Relaxed point defects in SnHf2GeO8 (I-42m)

Each is one defect in a periodic cell, named by the atoms that it adds and removes. Nearby atoms may have rearranged, and its site needn't be the most stable one. Unless it was free, the lattice is the bulk crystal's, which may come from another functional.

Ge in place of one O atom (Ge9Hf16O63Sn8, charge +3, atomic moments summing to 0.8 μB), loosely relaxed in r2SCAN:
96
Lattice="-9.9677 0 0 0 -9.9677 0 -4.9838 -4.9838 10.4255" pbc="T T T"
Sn -4.95 -9.947 0.017
Ge -7.433 -7.437 0.046
Ge -2.476 -7.422 0
Ge -7.477 -2.48 0.01
Sn -9.956 -9.936 0.073
O -8.602 -6.396 0.938
O -3.614 -6.397 0.935
O -6.429 -3.604 0.935
O -1.408 -3.494 0.922
O -6.404 -8.564 1.006
O -1.393 -8.468 0.986
O -8.511 -1.41 1.03
O -3.555 -1.391 0.952
O -6.023 -6.011 1.641
O -1.053 -5.891 1.557
O -9.01 -4.014 1.646
O -4.027 -3.996 1.587
O -5.957 -1.002 1.626
O -4.005 -8.98 1.688
O -0.985 -0.942 1.672
O -8.995 -8.982 1.857
Hf -10.005 -7.327 2.457
Hf -2.576 -5.011 2.533
Hf -10.077 -2.56 2.544
Hf -4.997 -2.512 2.543
Hf -7.442 -10.059 2.582
Hf -2.522 -9.99 2.623
Hf -5.062 -7.518 2.605
Hf -7.51 -4.98 2.577
O -3.579 -11.47 3.511
O -8.452 -6.53 3.515
O -3.509 -6.517 3.521
O -11.507 -3.614 3.49
O -6.517 -3.461 3.518
O -11.335 -8.517 3.61
O -6.652 -8.485 3.603
O -8.705 -11.337 3.7
O -11.255 -11.305 4.157
O -3.941 -3.928 4.228
O -6.118 -11.046 4.263
O -3.952 -8.865 4.273
O -11.037 -6.094 4.262
O -6.041 -6.045 4.258
O -8.869 -3.924 4.266
Ge -9.846 -8.59 4.997
Ge -9.924 -10.825 5.204
Ge -4.997 -9.998 5.238
Sn -2.642 -7.359 5.236
Ge -9.993 -4.971 5.238
Ge -4.977 -4.982 5.223
Sn -7.345 -2.624 5.249
Sn -2.597 -2.591 5.156
Sn -7.331 -7.333 5.266
O -3.774 -11.005 6.121
O -8.91 -6.105 6.145
O -10.963 -3.723 6.119
O -6.057 -8.864 6.167
O -11.165 -8.478 6.196
O -3.916 -6.015 6.206
O -5.991 -3.899 6.201
O -8.612 -11.317 6.262
O -11.123 -11.208 6.72
O -8.568 -8.521 6.718
O -6.307 -11.412 6.872
O -3.502 -8.424 6.917
O -6.46 -6.465 6.92
O -11.424 -6.221 6.917
O -8.411 -3.608 6.928
O -3.407 -3.405 6.921
Hf -7.439 -9.972 7.783
Hf -12.438 -9.943 7.767
Hf -9.865 -12.517 7.857
Hf -4.946 -12.434 7.893
Hf -4.958 -7.453 7.897
Hf -10.03 -7.37 7.859
Hf -7.414 -4.993 7.931
Hf -12.472 -4.92 7.936
O -13.923 -10.901 8.75
O -8.956 -10.928 8.744
O -10.961 -8.96 8.729
O -10.925 -13.942 8.819
O -5.925 -13.935 8.825
O -5.985 -8.958 8.757
O -13.956 -5.941 8.844
O -8.967 -5.935 8.8
O -11.386 -11.389 9.424
O -6.391 -11.353 9.44
O -8.556 -8.503 9.394
O -8.525 -13.507 9.495
O -13.567 -8.501 9.482
O -11.365 -6.405 9.488
O -6.386 -6.36 9.493
O -13.519 -13.519 9.571
Sn -9.985 -9.966 10.365
Sn -4.989 -9.911 10.373
Ge -7.497 -7.448 10.383

Ge in place of one O atom (Ge9Hf16O63Sn8, charge +1, atomic moments summing to 0.8 μB), loosely relaxed in r2SCAN:
96
Lattice="-9.9677 0 0 0 -9.9677 0 -4.9838 -4.9838 10.4255" pbc="T T T"
Sn -4.956 -9.958 0.008
Ge -2.474 -7.462 -0.001
Ge -7.444 -7.439 0.02
Ge -7.497 -2.49 0.007
Sn -9.964 -9.943 0.06
O -6.394 -8.581 0.93
O -8.596 -6.381 0.896
O -3.594 -6.422 0.939
O -6.422 -3.59 0.925
O -1.411 -3.527 0.947
O -1.379 -8.515 0.954
O -8.507 -1.383 1.004
O -3.554 -1.429 0.982
O -6.023 -6.027 1.562
O -1.034 -5.923 1.589
O -8.997 -3.973 1.637
O -4.046 -4.039 1.647
O -5.941 -1.015 1.615
O -3.991 -8.998 1.662
O -0.97 -0.955 1.673
O -8.977 -8.969 1.87
Hf -7.478 -4.949 2.521
Hf -7.415 -10.049 2.562
Hf -2.506 -9.983 2.621
Hf -4.998 -7.5 2.553
Hf -10.005 -7.367 2.558
Hf -2.53 -5.009 2.556
Hf -10.043 -2.537 2.587
Hf -4.973 -2.508 2.561
O -8.469 -6.38 3.435
O -3.577 -11.452 3.54
O -11.486 -8.474 3.538
O -6.52 -8.492 3.47
O -3.5 -6.497 3.522
O -11.507 -3.574 3.492
O -6.524 -3.434 3.509
O -8.65 -11.32 3.671
O -11.226 -11.288 4.167
O -5.996 -6 4.183
O -3.924 -3.901 4.244
O -6.116 -11.033 4.266
O -3.961 -8.862 4.274
O -11.068 -6.021 4.272
O -8.907 -3.858 4.286
Ge -9.567 -8.484 5.117
Ge -9.948 -10.675 5.226
Ge -4.993 -9.99 5.235
Sn -2.583 -7.394 5.195
Sn -7.274 -7.31 5.164
Ge -4.958 -4.978 5.216
Sn -7.377 -2.603 5.24
Sn -2.579 -2.564 5.167
Ge -9.988 -4.95 5.265
O -3.791 -11.012 6.128
O -10.986 -3.711 6.132
O -6.042 -8.901 6.209
O -11.112 -8.465 6.179
O -8.925 -6.024 6.235
O -3.897 -6.031 6.179
O -5.999 -3.896 6.17
O -8.672 -11.348 6.267
O -11.167 -11.197 6.723
O -6.351 -11.44 6.872
O -3.484 -8.429 6.913
O -6.431 -6.456 6.898
O -11.445 -6.226 6.92
O -3.424 -3.407 6.918
O -8.694 -8.615 6.961
O -8.408 -3.598 6.952
Hf -9.889 -12.514 7.835
Hf -12.456 -9.955 7.774
Hf -7.464 -9.994 7.814
Hf -4.976 -12.453 7.877
Hf -4.973 -7.484 7.877
Hf -10.085 -7.385 7.888
Hf -7.457 -5.037 7.905
Hf -12.493 -4.93 7.919
O -13.959 -10.907 8.727
O -10.922 -13.974 8.778
O -5.948 -13.966 8.79
O -8.969 -10.966 8.775
O -11.004 -8.971 8.767
O -6.008 -8.966 8.784
O -13.977 -5.958 8.821
O -8.965 -5.985 8.851
O -11.405 -11.412 9.379
O -6.394 -11.38 9.45
O -8.537 -13.533 9.496
O -8.575 -8.558 9.493
O -13.59 -8.512 9.486
O -11.395 -6.407 9.488
O -6.398 -6.39 9.496
O -13.54 -13.532 9.557
Sn -9.979 -9.976 10.373
Sn -4.997 -9.939 10.395
Ge -7.494 -7.473 10.411

Ge in place of one O atom (Ge9Hf16O63Sn8, charge +5, atomic moments summing to 0.8 μB), loosely relaxed in r2SCAN:
96
Lattice="-9.9677 0 0 0 -9.9677 0 -4.9838 -4.9838 10.4255" pbc="T T T"
Ge -7.46 -7.459 0.074
O -1.264 -8.444 0.907
O -3.574 -6.395 0.946
O -6.395 -3.571 0.945
O -1.274 -3.368 0.922
O -8.444 -1.262 0.906
O -3.369 -1.275 0.923
O -6.464 -8.608 1.038
O -8.609 -6.464 1.039
O -4.062 -8.935 1.607
O -1.068 -5.787 1.564
O -8.935 -4.062 1.607
O -3.969 -3.969 1.561
O -5.788 -1.066 1.564
O -5.974 -5.974 1.69
O -10.829 -10.829 1.959
O -8.969 -8.969 2.194
Hf -7.193 -10.052 2.522
Hf -10.053 -7.192 2.52
Hf -2.757 -10.027 2.598
Hf -5.058 -7.489 2.624
Hf -7.489 -5.059 2.625
Hf -2.637 -5.048 2.595
Hf -10.026 -2.756 2.599
Hf -5.048 -2.637 2.594
Ge -9.965 -9.965 3.364
O -3.558 -11.581 3.524
O -8.619 -11.315 3.477
O -11.314 -8.619 3.476
O -3.452 -6.625 3.54
O -11.582 -3.556 3.523
O -6.625 -3.452 3.539
O -6.58 -8.483 3.627
O -8.484 -6.581 3.628
O -6.108 -11.036 4.208
O -3.876 -9.001 4.221
O -11.038 -6.107 4.208
O -4.001 -3.999 4.209
O -9.002 -3.877 4.221
O -6.066 -6.063 4.258
O -11.15 -11.147 4.444
Ge -4.994 -10.015 5.245
Sn -2.513 -7.465 5.245
Ge -10.016 -4.995 5.246
Sn -2.624 -2.623 5.18
Sn -7.465 -2.512 5.245
Sn -7.383 -7.384 5.293
Ge -5.022 -5.021 5.276
Ge -10.287 -10.287 5.814
O -8.765 -11.084 6.202
O -3.844 -11.066 6.162
O -6.005 -8.858 6.167
O -11.079 -8.762 6.2
O -3.884 -6.066 6.157
O -8.859 -6.008 6.167
O -6.065 -3.882 6.157
O -11.066 -3.843 6.161
O -8.487 -8.488 6.706
O -6.405 -11.412 6.818
O -11.411 -6.404 6.817
O -3.473 -8.449 6.866
O -6.441 -6.44 6.889
O -8.448 -3.475 6.865
O -3.458 -3.459 6.912
O -11.287 -11.286 6.976
Hf -4.971 -12.405 7.831
Hf -7.431 -9.931 7.787
Hf -9.93 -7.43 7.786
Hf -4.933 -7.432 7.82
Hf -12.405 -4.971 7.832
Hf -7.431 -4.934 7.821
Hf -9.87 -12.501 7.924
Hf -12.502 -9.872 7.926
O -5.937 -13.909 8.733
O -8.961 -10.901 8.749
O -10.903 -8.959 8.748
O -5.952 -8.918 8.749
O -13.911 -5.936 8.732
O -8.919 -5.949 8.748
O -10.93 -13.948 8.823
O -13.951 -10.929 8.823
O -6.404 -11.313 9.415
O -8.494 -8.49 9.405
O -11.316 -6.4 9.414
O -8.502 -13.496 9.46
O -11.382 -11.376 9.547
O -13.499 -8.5 9.461
O -6.317 -6.315 9.485
O -13.534 -13.533 9.59
Sn -4.957 -4.957 10.338
Ge -7.426 -12.404 10.403
Sn -9.957 -9.954 10.379
Sn -5.001 -9.889 10.356
Ge -12.405 -7.424 10.402
Ge -7.426 -7.425 10.356
Sn -9.89 -5 10.356

Ge in place of one O atom (Ge9Hf16O63Sn8, charge -1, atomic moments summing to 0.7 μB), loosely relaxed in r2SCAN:
96
Lattice="-9.9677 0 0 0 -9.9677 0 -4.9838 -4.9838 10.4255" pbc="T T T"
Sn -5.013 -5.011 0.02
Ge -2.496 -2.493 0
O -8.6 -6.388 0.849
O -6.392 -8.602 0.853
O -1.403 -8.527 0.901
O -8.524 -1.401 0.899
O -3.605 -6.427 0.956
O -6.435 -3.609 0.955
O -1.405 -3.507 0.98
O -3.497 -1.39 0.978
O -8.938 -8.937 1.484
O -3.97 -8.993 1.634
O -6.027 -6.029 1.619
O -1.053 -5.903 1.594
O -9 -3.971 1.634
O -5.899 -1.06 1.59
O -4.048 -4.043 1.709
O -0.912 -0.916 1.716
Hf -7.434 -9.986 2.409
Hf -9.985 -7.435 2.418
Hf -2.487 -9.976 2.62
Hf -4.958 -7.494 2.565
Hf -7.497 -4.96 2.558
Hf -2.512 -4.984 2.626
Hf -9.977 -2.489 2.623
Hf -4.991 -2.513 2.632
O -6.304 -8.631 3.411
O -8.61 -6.323 3.407
O -8.408 -11.489 3.471
O -3.503 -11.483 3.525
O -11.48 -8.409 3.474
O -11.487 -3.499 3.528
O -3.499 -6.493 3.554
O -6.496 -3.51 3.557
O -6.052 -6.063 4.245
O -11.152 -11.144 4.298
O -6 -11.123 4.273
Ge -8.894 -8.91 4.329
O -3.828 -8.919 4.283
O -11.11 -6.001 4.271
O -3.909 -3.905 4.257
O -8.925 -3.835 4.282
Ge -4.981 -9.963 5.195
Sn -12.448 -7.458 5.2
Ge -9.969 -4.976 5.208
Ge -4.981 -4.981 5.202
Sn -7.464 -2.485 5.2
Sn -2.529 -2.52 5.175
Sn -7.351 -7.344 5.35
Ge -10.228 -10.223 5.566
O -3.845 -11.017 6.151
O -5.979 -8.895 6.234
O -8.887 -5.975 6.231
O -3.88 -6.023 6.15
O -6.029 -3.886 6.152
O -11.024 -3.838 6.154
O -8.863 -11.229 6.297
O -11.229 -8.857 6.298
O -11.33 -11.325 6.842
O -6.453 -11.46 6.858
O -3.511 -8.404 6.92
O -11.449 -6.444 6.855
O -6.437 -6.437 6.936
O -8.414 -3.513 6.919
O -3.432 -3.429 6.854
O -8.528 -8.526 7.095
Hf -9.921 -12.502 7.836
Hf -4.976 -12.457 7.793
Hf -12.509 -9.916 7.833
Hf -12.459 -4.974 7.792
Hf -7.489 -10.022 7.866
Hf -10.022 -7.49 7.872
Hf -4.986 -7.497 7.869
Hf -7.497 -4.983 7.866
O -10.907 -14.04 8.718
O -5.959 -13.96 8.742
O -14.043 -10.905 8.717
O -13.961 -5.957 8.741
O -9.003 -10.981 8.821
O -10.989 -9.001 8.822
O -6.03 -8.95 8.824
O -8.951 -6.024 8.822
O -13.524 -13.521 9.376
O -11.418 -11.421 9.422
O -11.378 -6.436 9.45
O -8.549 -13.555 9.469
O -6.438 -11.376 9.453
O -13.562 -8.547 9.469
O -6.384 -6.387 9.504
O -8.599 -8.583 9.587
Ge -12.48 -12.479 10.388
Ge -7.497 -12.449 10.417
Sn -5.022 -9.933 10.416
Ge -12.45 -7.497 10.413
Sn -9.931 -5.018 10.417
Sn -4.984 -4.983 10.384

Ge in place of one Sn atom (Ge9Hf16O64Sn7, charge -2), loosely relaxed in r2SCAN:
96
Lattice="-9.9677 0 0 0 -9.9677 0 -4.9838 -4.9838 10.4255" pbc="T T T"
Ge -9.961 -9.954 0.002
Ge -2.489 -7.481 0.023
Ge -7.482 -2.489 0.024
O -6.382 -8.542 0.919
O -8.541 -6.38 0.918
O -3.584 -6.384 0.942
O -6.384 -3.585 0.942
O -1.429 -3.587 0.916
O -3.588 -1.429 0.916
O -1.488 -8.475 1.096
O -8.473 -1.491 1.101
O -4.023 -9.006 1.681
O -8.903 -8.902 1.733
O -5.969 -5.97 1.66
O -0.962 -5.943 1.683
O -9.006 -4.024 1.683
O -4 -4.001 1.662
O -1.071 -1.07 1.734
O -5.941 -0.963 1.685
Hf -7.497 -9.991 2.604
Hf -2.473 -9.951 2.606
Hf -9.989 -7.495 2.607
Hf -4.988 -7.48 2.591
Hf -7.48 -4.988 2.591
Hf -2.49 -4.982 2.592
Hf -9.949 -2.472 2.605
Hf -4.982 -2.491 2.594
O -3.482 -11.472 3.536
O -6.488 -8.466 3.536
O -8.464 -6.488 3.534
O -3.453 -6.517 3.511
O -11.472 -3.483 3.536
O -6.517 -3.454 3.513
O -8.496 -11.442 3.636
O -11.443 -8.497 3.634
O -6.054 -6.054 4.215
O -3.915 -3.913 4.219
O -11.054 -11.055 4.311
O -6.058 -11.06 4.274
O -8.884 -8.883 4.31
O -3.915 -8.876 4.272
O -11.058 -6.059 4.273
O -8.877 -3.914 4.273
Sn -7.477 -12.462 5.23
Ge -9.968 -9.971 5.235
Ge -4.985 -9.969 5.211
Sn -12.46 -7.478 5.229
Sn -7.477 -7.477 5.19
Ge -9.967 -4.987 5.211
Ge -4.985 -4.986 5.186
Sn -2.491 -2.493 5.192
O -3.891 -11.04 6.147
O -6.076 -8.896 6.147
O -8.895 -6.079 6.147
O -3.894 -6.069 6.108
O -11.04 -3.896 6.148
O -6.067 -3.898 6.111
O -8.896 -11.04 6.203
O -11.037 -8.9 6.203
O -6.452 -6.455 6.78
O -3.508 -3.51 6.789
O -11.497 -11.501 6.909
O -6.484 -11.472 6.883
O -3.481 -8.466 6.884
O -8.435 -8.438 6.909
O -11.47 -6.489 6.883
O -8.465 -3.485 6.884
Hf -9.961 -12.465 7.829
Hf -4.964 -12.48 7.817
Hf -12.461 -9.965 7.827
Hf -7.472 -9.975 7.829
Hf -9.972 -7.475 7.828
Hf -5.004 -7.457 7.819
Hf -12.478 -4.967 7.816
Hf -7.455 -5.007 7.817
O -10.93 -13.988 8.738
O -6.056 -13.881 8.69
O -13.989 -10.927 8.737
O -5.947 -9.011 8.737
O -13.886 -6.05 8.684
O -9.014 -5.944 8.735
O -8.986 -10.951 8.758
O -10.953 -8.984 8.759
O -13.466 -13.463 9.33
O -6.481 -6.477 9.314
O -8.576 -13.522 9.504
O -11.371 -11.368 9.479
O -6.415 -11.363 9.503
O -13.527 -8.569 9.504
O -8.57 -8.566 9.479
O -11.367 -6.411 9.505
Ge -12.465 -12.465 10.4
Sn -9.969 -9.969 10.423
Sn -4.985 -9.968 10.423
Ge -7.47 -7.47 10.396
Sn -9.97 -4.984 10.423

Sn in place of one O atom (Ge8Hf16O63Sn9, charge +2), loosely relaxed in r2SCAN:
96
Lattice="-9.9677 0 0 0 -9.9677 0 -4.9838 -4.9838 10.4255" pbc="T T T"
Sn -4.945 -9.956 0.003
Sn -0.008 -9.962 0
Ge -7.488 -7.489 0.001
Ge -7.499 -2.517 0.035
O -8.633 -6.391 0.842
O -6.432 -8.638 0.894
O -1.371 -8.477 0.865
O -3.629 -6.421 0.929
O -6.474 -3.64 0.977
O -1.458 -3.481 1.001
O -8.51 -1.408 1
O -3.526 -1.404 1.049
O -3.955 -8.972 1.647
O -6.044 -6.05 1.606
O -1.094 -5.867 1.553
O -5.908 -1.029 1.613
O -8.956 -8.972 1.734
O -9.034 -4.01 1.655
O -4.106 -4.035 1.695
O -0.943 -0.924 1.672
Hf -10.071 -7.388 2.32
Hf -7.354 -9.981 2.461
Hf -4.854 -7.418 2.533
Hf -2.56 -4.903 2.547
Hf -2.478 -9.98 2.629
Hf -7.517 -4.987 2.559
Hf -10.052 -2.532 2.551
Hf -5 -2.5 2.638
O -8.564 -6.504 3.348
O -6.345 -8.511 3.425
O -11.379 -8.457 3.46
O -3.342 -6.477 3.53
O -6.568 -3.44 3.533
O -3.562 -11.41 3.615
O -8.594 -11.31 3.554
O -11.45 -3.587 3.592
O -11.144 -11.149 4.202
O -6.12 -11.035 4.235
O -5.867 -5.975 4.177
O -3.9 -3.841 4.245
O -3.845 -8.865 4.284
O -8.904 -3.865 4.272
O -10.835 -6.238 4.418
Ge -9.666 -10.306 4.774
Ge -4.907 -10.053 5.14
Sn -2.516 -12.445 5.241
Sn -9.319 -7.819 5.186
Sn -6.799 -7.465 5.186
Sn -2.529 -7.452 5.276
Ge -9.989 -4.865 5.285
Ge -4.891 -4.896 5.276
Sn -7.451 -2.565 5.266
O -8.893 -11.211 6.13
O -10.981 -8.583 6.131
O -3.908 -11.093 6.176
O -5.894 -8.98 6.214
O -3.908 -6.083 6.165
O -6.093 -3.929 6.157
O -11.129 -3.849 6.182
O -9.05 -5.988 6.328
O -3.578 -3.526 6.84
O -6.511 -11.486 6.868
O -11.484 -11.443 6.859
O -3.438 -8.475 6.94
O -8.493 -3.554 6.896
O -6.386 -6.473 6.95
O -11.549 -6.409 7.009
O -8.606 -8.51 7.112
Hf -9.99 -12.464 7.804
Hf -5.036 -12.46 7.828
Hf -12.503 -10.034 7.837
Hf -7.515 -9.997 7.857
Hf -4.917 -7.505 7.923
Hf -7.499 -5.034 7.86
Hf -12.497 -4.926 7.871
Hf -10.12 -7.448 8.029
O -5.995 -13.975 8.745
O -14.038 -10.926 8.737
O -10.935 -13.994 8.755
O -9.021 -10.973 8.766
O -11.058 -9.025 8.824
O -6.053 -8.945 8.812
O -13.958 -5.963 8.826
O -8.94 -6.02 8.902
O -11.417 -11.427 9.44
O -6.454 -11.356 9.427
O -13.568 -13.528 9.476
O -8.57 -13.544 9.46
O -13.624 -8.513 9.513
O -6.397 -6.387 9.508
O -8.643 -8.572 9.6
O -11.363 -6.444 9.55
Ge -7.512 -12.442 10.367
Sn -10.037 -10 10.419
Sn -5.032 -9.925 10.384
Ge -7.526 -7.438 10.418

Sn in place of one O atom (Ge8Hf16O63Sn9, charge +4), loosely relaxed in r2SCAN:
96
Lattice="-9.9677 0 0 0 -9.9677 0 -4.9838 -4.9838 10.4255" pbc="T T T"
Ge -7.453 -7.453 0.084
O -1.28 -8.398 0.901
O -1.236 -3.32 0.896
O -8.4 -1.282 0.901
O -3.323 -1.241 0.899
O -6.415 -8.619 0.998
O -8.62 -6.417 0.997
O -3.592 -6.399 0.962
O -6.397 -3.591 0.962
O -1.096 -5.746 1.536
O -5.748 -1.095 1.536
O -4.038 -8.944 1.615
O -8.942 -4.041 1.614
O -3.964 -3.966 1.573
O -5.995 -5.996 1.711
O -8.939 -8.94 1.912
O -10.788 -10.787 2.006
Hf -7.169 -10.091 2.437
Hf -10.093 -7.169 2.434
Hf -2.708 -10.029 2.605
Hf -5.065 -7.516 2.628
Hf -7.515 -5.067 2.63
Hf -2.649 -5.043 2.628
Hf -10.026 -2.709 2.602
Hf -5.043 -2.649 2.625
O -3.552 -11.581 3.509
O -8.479 -11.468 3.457
O -11.468 -8.477 3.457
O -11.58 -3.548 3.507
Sn -9.752 -9.751 3.612
O -6.619 -8.518 3.579
O -8.519 -6.623 3.58
O -3.527 -6.578 3.57
O -6.577 -3.526 3.569
O -6.076 -11.069 4.181
O -3.92 -8.989 4.217
O -11.073 -6.073 4.181
O -3.999 -4 4.221
O -8.988 -3.922 4.216
O -6.108 -6.104 4.276
O -11.205 -11.193 4.521
Ge -5.01 -10.026 5.233
Sn -2.532 -7.48 5.219
Ge -10.027 -5.009 5.233
Sn -2.622 -2.621 5.179
Sn -7.481 -2.532 5.217
Sn -7.433 -7.432 5.277
Ge -5.043 -5.043 5.254
Ge -10.327 -10.325 5.899
O -6.073 -8.901 6.138
O -8.905 -6.075 6.137
O -3.858 -11.064 6.159
O -3.909 -6.065 6.167
O -11.062 -3.855 6.158
O -6.062 -3.906 6.168
O -8.813 -11.167 6.275
O -11.163 -8.808 6.275
O -8.516 -8.517 6.747
O -6.422 -11.436 6.809
O -11.439 -6.419 6.811
O -3.531 -8.448 6.855
O -6.474 -6.473 6.887
O -8.446 -3.533 6.853
O -3.455 -3.455 6.902
O -11.317 -11.316 7.06
Hf -4.959 -12.398 7.822
Hf -7.428 -9.943 7.793
Hf -9.943 -7.427 7.791
Hf -4.935 -7.386 7.827
Hf -12.399 -4.957 7.826
Hf -7.384 -4.935 7.83
Hf -9.839 -12.515 7.924
Hf -12.515 -9.841 7.927
O -5.953 -8.894 8.732
O -8.894 -5.952 8.733
O -10.902 -13.969 8.805
O -5.915 -13.891 8.753
O -13.971 -10.904 8.806
O -8.955 -10.907 8.778
O -10.908 -8.953 8.778
O -13.893 -5.916 8.752
O -6.412 -11.287 9.411
O -8.488 -8.487 9.423
O -11.289 -6.41 9.411
O -8.487 -13.489 9.452
O -13.49 -8.488 9.453
O -6.285 -6.281 9.479
O -13.504 -13.51 9.556
O -11.374 -11.367 9.576
Sn -4.997 -9.849 10.348
Ge -7.402 -7.402 10.333
Sn -9.849 -4.996 10.348
Sn -14.883 -14.884 10.409
Ge -7.44 -12.372 10.397
Sn -9.96 -9.959 10.395
Ge -12.372 -7.44 10.396

Sn in place of one O atom (Ge8Hf16O63Sn9, charge +6), loosely relaxed in r2SCAN:
96
Lattice="-9.9677 0 0 0 -9.9677 0 -4.9838 -4.9838 10.4255" pbc="T T T"
Sn -4.936 -0.028 0.02
Ge -7.533 -7.522 0.086
O -1.416 -8.509 0.945
O -3.628 -6.465 0.902
O -8.589 -1.447 0.926
O -3.568 -1.438 0.938
O -6.378 -8.582 0.971
O -6.487 -3.599 1.005
O -1.465 -3.538 1.02
O -8.524 -6.463 1.172
O -1.076 -5.96 1.497
O -5.985 -5.99 1.607
O -4.026 -4.05 1.627
O -9.031 -4.018 1.631
O -5.959 -1.042 1.561
O -8.988 -9.057 1.683
O -3.958 -9.026 1.671
O -1.002 -0.928 1.696
Hf -10.063 -7.506 2.314
Hf -7.374 -9.977 2.503
Hf -4.998 -7.51 2.497
Hf -7.375 -4.8 2.466
Hf -4.906 -2.464 2.543
Hf -2.498 -4.954 2.569
Hf -9.902 -2.402 2.559
Hf -2.471 -9.948 2.677
O -3.391 -11.539 3.52
O -8.416 -11.354 3.506
O -3.471 -6.539 3.482
O -6.416 -8.536 3.561
O -11.281 -3.594 3.632
O -6.305 -3.511 3.569
O -11.388 -8.395 3.695
O -8.684 -7.549 3.94
O -10.861 -5.954 4.132
O -8.703 -3.76 4.107
O -5.953 -11.089 4.207
O -6.128 -6.02 4.176
O -3.799 -3.97 4.244
O -11.031 -11.175 4.297
O -3.938 -9.021 4.296
Ge -10.048 -4.535 4.959
Ge -5.058 -4.892 5.128
Sn -7.376 -12.361 5.151
Sn -7.074 -7.49 5.248
Sn -2.921 -7.532 5.207
Sn -2.562 -2.549 5.199
Ge -4.988 -10.109 5.336
Sn -10.001 -7.325 5.38
Ge -10.231 -10.454 5.674
O -8.934 -5.656 5.947
O -8.525 -10.665 5.964
O -4.012 -6.032 6.115
O -3.703 -11.013 6.22
O -10.959 -8.921 6.191
O -5.96 -8.867 6.233
O -11.074 -3.769 6.203
O -6.078 -3.846 6.154
O -8.554 -8.158 6.73
O -8.464 -13.185 6.846
O -6.263 -11.338 6.777
O -11.409 -6.586 6.753
O -11.229 -11.323 6.903
O -6.499 -6.42 6.894
O -3.465 -3.468 6.927
O -3.467 -8.434 6.974
Hf -12.465 -5.044 7.747
Hf -7.565 -4.878 7.687
Hf -7.464 -10.021 7.793
Hf -5.004 -12.522 7.905
Hf -12.577 -9.997 7.948
Hf -5.037 -7.441 7.917
Hf -10.024 -12.597 8.01
Hf -9.985 -7.556 8.219
O -9.044 -10.921 8.663
O -13.915 -5.959 8.747
O -11.016 -14.127 8.815
O -6.065 -13.996 8.762
O -6.039 -8.973 8.791
O -8.938 -5.945 8.762
O -14.033 -10.974 8.892
O -11.02 -9.103 8.912
O -6.515 -11.391 9.34
O -8.627 -13.523 9.45
O -11.358 -6.543 9.449
O -13.648 -13.512 9.544
O -11.445 -11.527 9.461
O -13.589 -8.573 9.469
O -8.569 -8.531 9.453
O -6.296 -6.464 9.505
Ge -7.495 -12.466 10.369
Sn -9.955 -10.085 10.424
Sn -5.068 -9.896 10.423
Ge -12.508 -7.513 10.424
Ge -7.453 -7.466 10.42
Sn -4.998 -5.02 10.409

Sn in place of one O atom (Ge8Hf16O63Sn9, charge -2), loosely relaxed in r2SCAN:
96
Lattice="-9.9677 0 0 0 -9.9677 0 -4.9838 -4.9838 10.4255" pbc="T T T"
Ge -2.595 -7.451 0.01
Sn -5.183 -5.122 0.02
Sn -4.95 -0.091 0.008
Ge -7.652 -7.629 0.138
O -3.927 -6.585 0.817
O -9.002 -6.388 0.791
O -8.777 -1.833 0.838
O -6.603 -3.81 0.928
O -1.46 -3.456 0.945
O -3.695 -1.568 0.878
O -6.134 -8.695 0.968
O -1.636 -8.301 1.217
O -1.425 -5.799 1.49
O -4.097 -4.078 1.639
O -6.012 -1.239 1.613
Sn -9.058 -9.09 1.741
O -6.165 -6.098 1.696
O -1.125 -1.015 1.711
O -3.974 -9.171 1.853
O -9.176 -4.149 1.887
Hf -4.886 -7.467 2.506
Hf -10.233 -6.912 2.611
Hf -4.807 -2.469 2.629
Hf -9.848 -2.34 2.573
Hf -2.273 -9.751 2.735
Hf -7.459 -4.895 2.675
Hf -2.534 -4.732 2.697
Hf -6.934 -10.039 2.878
O -3.419 -6.418 3.446
O -3.325 -11.402 3.536
O -6.383 -3.412 3.514
O -8.254 -11.481 3.587
O -8.493 -6.464 3.555
O -11.381 -3.317 3.593
O -6.262 -8.358 3.674
O -11.264 -8.265 3.787
O -3.875 -3.834 4.181
O -5.816 -11.033 4.339
O -10.88 -10.89 4.297
O -3.715 -8.832 4.332
O -6.1 -5.927 4.25
O -11.068 -5.8 4.258
O -8.753 -3.871 4.342
O -8.496 -9.02 4.478
Ge -4.942 -4.917 5.144
Sn -12.328 -12.328 5.18
Sn -7.427 -7.413 5.207
Sn -7.408 -12.452 5.255
Ge -9.806 -9.874 5.309
Ge -4.81 -9.871 5.279
Sn -12.417 -7.394 5.267
Ge -9.875 -4.902 5.252
O -3.869 -6.034 6.046
O -5.992 -3.853 6.122
O -3.774 -11.009 6.166
O -5.932 -8.841 6.19
O -8.837 -6.036 6.158
O -10.964 -3.844 6.186
O -8.869 -11.08 6.251
O -10.919 -8.871 6.274
O -3.453 -3.498 6.616
O -6.443 -6.467 6.821
O -11.456 -11.497 6.92
O -6.451 -11.449 6.856
O -3.406 -8.464 6.885
O -11.418 -6.458 6.861
O -8.432 -3.487 6.917
O -8.398 -8.437 6.983
Hf -4.911 -12.533 7.717
Hf -5.013 -7.596 7.746
Hf -12.462 -4.904 7.73
Hf -9.99 -12.548 7.83
Hf -7.539 -5.05 7.803
Hf -12.535 -10.061 7.88
Hf -7.572 -10.076 7.872
Hf -10.022 -7.587 7.866
O -4.2 -10.905 8.621
O -13.944 -6.05 8.561
O -10.907 -14.084 8.724
O -6.032 -13.95 8.654
O -9.007 -6.052 8.741
O -9.133 -11.002 8.759
O -11.047 -9.04 8.821
O -6.098 -8.951 8.77
O -13.437 -13.449 9.067
O -6.601 -11.339 9.437
O -13.605 -8.642 9.4
O -6.511 -6.448 9.355
O -8.523 -13.661 9.499
O -11.602 -11.445 9.545
O -8.654 -8.671 9.488
O -11.389 -6.516 9.485
Sn -5.047 -5.17 10.072
Ge -7.564 -7.537 10.341
Sn -5.127 -9.892 10.386
Ge -12.483 -7.61 10.372
